Relaxed structures: P-3m1 La2O3(0001) on I41/amd LuPO4(100)

6 cells of La2O3(0001) on 2 of LuPO4(100), with [1-100] along [010]; the film is strained by +0.4% and −1.3% in the plane and +0.8% along its normal. The learned potential PET-MAD placed the film on the substrate, for up to three pairs of terminations. DFT then relaxed up to 6 Å on each side of the interface, with the rest of the substrate held and the rest of the film rigid, and the same atoms of each slab alone.

The interface (36 La, 24 Lu, 150 O and 24 P atoms), relaxed in r2SCAN+rVV10:
234
Lattice="0 6.7079 0 -11.8254 0 0 0 0 50.4" pbc="T T F"
O -6.38 0.002 6.552
O -0.467 0.002 6.552
O -6.926 3.353 6.552
O -1.014 3.353 6.552
P -7.396 0 7.664
P -1.483 0 7.664
O -8.406 1.177 7.658
O -2.493 1.177 7.658
O -10.811 2.176 7.655
O -4.899 2.176 7.655
P -11.821 3.354 7.662
P -5.908 3.354 7.662
O -10.811 4.531 7.653
O -4.898 4.531 7.653
O -8.406 5.53 7.654
O -2.493 5.53 7.654
Lu -10.427 0.001 7.805
Lu -4.514 0.001 7.805
Lu -8.789 3.356 7.806
Lu -2.876 3.356 7.806
O -6.792 3.354 8.955
O -0.879 3.354 8.955
O -6.51 6.707 8.954
O -0.597 6.707 8.954
O -9.369 3.355 9.941
O -3.456 3.355 9.941
O -9.85 6.706 9.941
O -3.937 6.706 9.941
P -8.885 0 11.139
Lu -5.936 0.003 11.119
P -2.972 0 11.139
Lu -0.023 0.003 11.119
O -7.927 1.197 11.137
O -2.014 1.197 11.137
O -11.291 2.158 11.137
O -5.379 2.158 11.137
P -10.332 3.355 11.139
Lu -7.365 3.357 11.118
P -4.419 3.355 11.139
Lu -1.453 3.357 11.118
O -11.291 4.551 11.14
O -5.379 4.551 11.14
O -7.926 5.511 11.138
O -2.013 5.511 11.138
O -9.832 0 12.345
O -3.919 0 12.345
O -9.385 3.354 12.345
O -3.472 3.354 12.345
O -6.428 0 13.307
O -0.516 0 13.307
O -6.875 3.354 13.307
O -0.963 3.354 13.307
Lu -10.347 0 14.503
P -7.391 0 14.503
Lu -4.435 0 14.503
P -1.478 0 14.503
O -8.353 1.196 14.503
O -2.441 1.196 14.503
O -10.863 2.158 14.503
O -4.95 2.158 14.503
Lu -8.869 3.354 14.503
P -5.913 3.354 14.503
Lu -2.956 3.354 14.503
P 0 3.354 14.503
O -10.863 4.55 14.503
O -4.95 4.55 14.503
O -8.353 5.512 14.503
O -2.441 5.512 14.503
O -6.428 0 15.699
O -0.516 0 15.699
O -6.875 3.354 15.699
O -0.963 3.354 15.699
O -9.832 0 16.661
O -3.919 0 16.661
O -9.385 3.354 16.661
O -3.472 3.354 16.661
P -8.869 0 17.857
Lu -5.913 0 17.857
P -2.956 0 17.857
Lu 0 0 17.857
O -7.907 1.196 17.857
O -1.994 1.196 17.857
O -11.31 2.158 17.857
O -5.397 2.158 17.857
P -10.347 3.354 17.857
Lu -7.391 3.354 17.857
P -4.435 3.354 17.857
Lu -1.478 3.354 17.857
O -11.31 4.55 17.857
O -5.397 4.55 17.857
O -7.907 5.512 17.857
O -1.994 5.512 17.857
O -9.832 0 19.053
O -3.919 0 19.053
O -9.385 3.354 19.053
O -3.472 3.354 19.053
O -6.428 0 20.015
O -0.516 0 20.015
O -6.875 3.354 20.015
O -0.963 3.354 20.015
P -7.391 0 21.219
Lu -4.44 0.004 21.213
P -1.482 0.002 21.213
O -8.368 1.192 21.216
O -2.447 1.2 21.211
O -10.859 2.156 21.218
O -4.934 2.162 21.213
Lu -8.864 3.351 21.204
P -5.908 3.353 21.211
Lu -2.95 3.358 21.216
P 0.001 3.355 21.215
O -10.852 4.548 21.212
O -4.942 4.551 21.22
O -8.359 5.51 21.221
O -2.454 5.516 21.211
Lu -10.352 6.705 21.221
O -6.43 0.01 22.417
O -6.878 3.342 22.399
O -0.965 3.366 22.41
O -0.524 6.704 22.413
O -3.916 0.032 23.374
O -9.378 3.332 23.369
O -3.433 3.369 23.411
O -9.835 6.672 23.416
O -11.348 2.142 24.52
O -5.373 2.138 24.519
P -10.37 3.327 24.53
O -11.302 4.553 24.541
O -5.406 4.564 24.504
Lu -5.919 0.001 24.623
P -2.961 0.017 24.565
O -7.929 1.199 24.583
O -1.998 1.216 24.617
Lu -7.378 3.345 24.569
P -4.451 3.366 24.557
Lu -1.472 3.369 24.604
O -7.874 5.49 24.583
O -2.017 5.508 24.58
P -8.854 6.675 24.59
Lu 0.001 6.703 24.606
O -9.507 3.322 25.799
O -3.887 6.681 25.796
O -3.607 3.355 25.853
O -9.717 6.668 25.865
O -6.776 3.203 26.589
O -0.473 6.558 26.646
O -6.483 0.234 26.725
O -0.92 3.591 26.702
La -8.438 1.715 27.571
La -4.859 1.695 27.636
La -10.848 4.871 27.624
La -2.616 5.081 27.623
La -1.042 1.627 27.967
La -6.972 5.023 28.009
O -2.994 0.507 28.441
O -8.923 3.814 28.474
O -3.041 3.256 28.997
O -8.756 6.58 29.02
O -6.474 2.334 29.245
O -11.203 2.448 29.345
O -0.629 5.61 29.253
O -5.236 5.769 29.417
La -10.87 0.382 30.83
La -4.957 3.743 30.837
La -3.072 0.297 30.877
La -6.905 0.398 30.87
La -8.968 3.664 30.879
La -1.002 3.747 30.873
O -1.092 1.413 31.442
O -7.018 4.784 31.464
O -8.922 1.471 31.564
O -4.921 1.461 31.571
O -10.841 4.826 31.556
O -2.988 4.826 31.577
O -10.889 0.365 33.343
O -6.948 0.365 33.343
O -3.006 0.365 33.343
O -8.918 3.719 33.343
O -4.977 3.719 33.343
O -1.035 3.719 33.343
La -8.918 1.463 34.009
La -4.976 1.463 34.009
La -1.035 1.463 34.009
La -10.889 4.817 34.009
La -6.948 4.817 34.009
La -3.006 4.817 34.009
O -10.889 2.595 35.514
O -6.947 2.595 35.514
O -3.006 2.595 35.514
O -8.918 5.949 35.514
O -4.976 5.949 35.514
O -1.035 5.949 35.514
La -10.889 0.372 37.021
La -6.947 0.372 37.021
La -3.005 0.372 37.021
La -8.918 3.726 37.021
La -4.976 3.726 37.021
La -1.034 3.726 37.021
O -8.918 1.47 37.686
O -4.976 1.47 37.686
O -1.035 1.47 37.686
O -10.889 4.824 37.686
O -6.947 4.824 37.686
O -3.006 4.824 37.686
O -10.888 0.378 39.452
O -6.946 0.378 39.452
O -3.004 0.378 39.452
O -8.917 3.732 39.452
O -4.975 3.732 39.452
O -1.033 3.732 39.452
La -8.921 1.474 40.132
La -4.979 1.474 40.132
La -1.038 1.474 40.132
La -10.892 4.828 40.132
La -6.95 4.828 40.132
La -3.009 4.828 40.132
O -10.887 2.625 41.636
O -6.945 2.625 41.636
O -3.003 2.625 41.636
O -8.916 5.979 41.636
O -4.974 5.979 41.636
O -1.032 5.979 41.636
La -10.893 0.416 43.179
La -6.951 0.416 43.179
La -3.009 0.416 43.179
La -8.922 3.77 43.179
La -4.98 3.77 43.179
La -1.038 3.77 43.179
O -8.92 1.521 43.818
O -4.978 1.521 43.818
O -1.036 1.521 43.818
O -10.891 4.875 43.818
O -6.949 4.875 43.818
O -3.007 4.875 43.818

The strained slab of P-3m1 La2O3(0001) alone (36 La and 54 O atoms), relaxed in r2SCAN+rVV10:
90
Lattice="0 6.7079 0 -11.8254 0 0 0 0 30.24" pbc="T T F"
O -10.906 0.314 6.859
O -6.964 0.314 6.859
O -3.023 0.314 6.859
O -8.935 3.668 6.859
O -4.994 3.668 6.859
O -1.052 3.668 6.859
La -8.936 1.415 7.479
La -4.994 1.415 7.479
La -1.052 1.415 7.479
La -10.906 4.769 7.479
La -6.965 4.769 7.479
La -3.023 4.769 7.479
O -10.906 2.571 8.999
O -6.964 2.571 8.999
O -3.023 2.571 8.999
O -8.935 5.925 8.999
O -4.993 5.925 8.999
O -1.052 5.925 8.999
La -10.907 0.358 10.497
La -6.965 0.358 10.497
La -3.023 0.358 10.497
La -8.936 3.712 10.497
La -4.994 3.712 10.497
La -1.052 3.712 10.497
O -8.936 1.458 11.165
O -4.994 1.458 11.165
O -1.052 1.458 11.165
O -10.907 4.812 11.165
O -6.965 4.812 11.165
O -3.023 4.812 11.165
O -10.907 0.365 12.95
O -6.965 0.365 12.95
O -3.023 0.365 12.95
O -8.936 3.719 12.95
O -4.994 3.719 12.95
O -1.053 3.719 12.95
La -8.936 1.463 13.616
La -4.994 1.463 13.616
La -1.052 1.463 13.616
La -10.907 4.817 13.616
La -6.965 4.817 13.616
La -3.023 4.817 13.616
O -10.907 2.595 15.121
O -6.965 2.595 15.121
O -3.023 2.595 15.121
O -8.936 5.949 15.121
O -4.994 5.949 15.121
O -1.052 5.949 15.121
La -10.907 0.372 16.628
La -6.965 0.372 16.628
La -3.023 0.372 16.628
La -8.936 3.725 16.628
La -4.994 3.725 16.628
La -1.052 3.725 16.628
O -8.936 1.469 17.293
O -4.994 1.469 17.293
O -1.052 1.469 17.293
O -10.907 4.823 17.293
O -6.965 4.823 17.293
O -3.023 4.823 17.293
O -10.905 0.377 19.059
O -6.964 0.377 19.059
O -3.022 0.377 19.059
O -8.934 3.731 19.059
O -4.993 3.731 19.059
O -1.051 3.731 19.059
La -8.939 1.474 19.739
La -4.997 1.474 19.739
La -1.055 1.474 19.739
La -10.91 4.828 19.739
La -6.968 4.828 19.739
La -3.026 4.828 19.739
O -10.904 2.625 21.243
O -6.963 2.625 21.243
O -3.021 2.625 21.243
O -8.933 5.979 21.243
O -4.992 5.979 21.243
O -1.05 5.979 21.243
La -10.91 0.416 22.786
La -6.968 0.416 22.786
La -3.027 0.416 22.786
La -8.939 3.77 22.786
La -4.997 3.77 22.786
La -1.056 3.77 22.786
O -8.938 1.521 23.425
O -4.996 1.521 23.425
O -1.054 1.521 23.425
O -10.909 4.875 23.425
O -6.967 4.875 23.425
O -3.025 4.875 23.425
